Relaxed crystal structures

LaMoN2 (Pnma), no spin, relaxed in r2SCAN:
{"group": "Pnma", "cell": {"a": 6.034, "b": 3.348, "c": 11.06}, "sites": [["La", "4c", 0.0789, 0.25, 0.1451], ["Mo", "4c", 0.45, 0.25, 0.914], ["N", "4c", 0.1463, 0.25, 0.7335], ["N", "4c", 0.2391, 0.25, 0.484]]}
